Relaxed crystal structures

Mn5Fe2 (C2/m), relaxed in r2SCAN:
{"group": "C2/m", "cell": {"a": 9.567, "b": 3.011, "c": 6.615, "beta": 101.26}, "sites": [["Mn", "2a", 0, 0, 0], ["Mn", "4i", 0.7173, 0, 0.1434], ["Mn", "4i", 0.4346, 0, 0.299], ["Fe", "4i", 0.1534, 0, 0.4307]]}
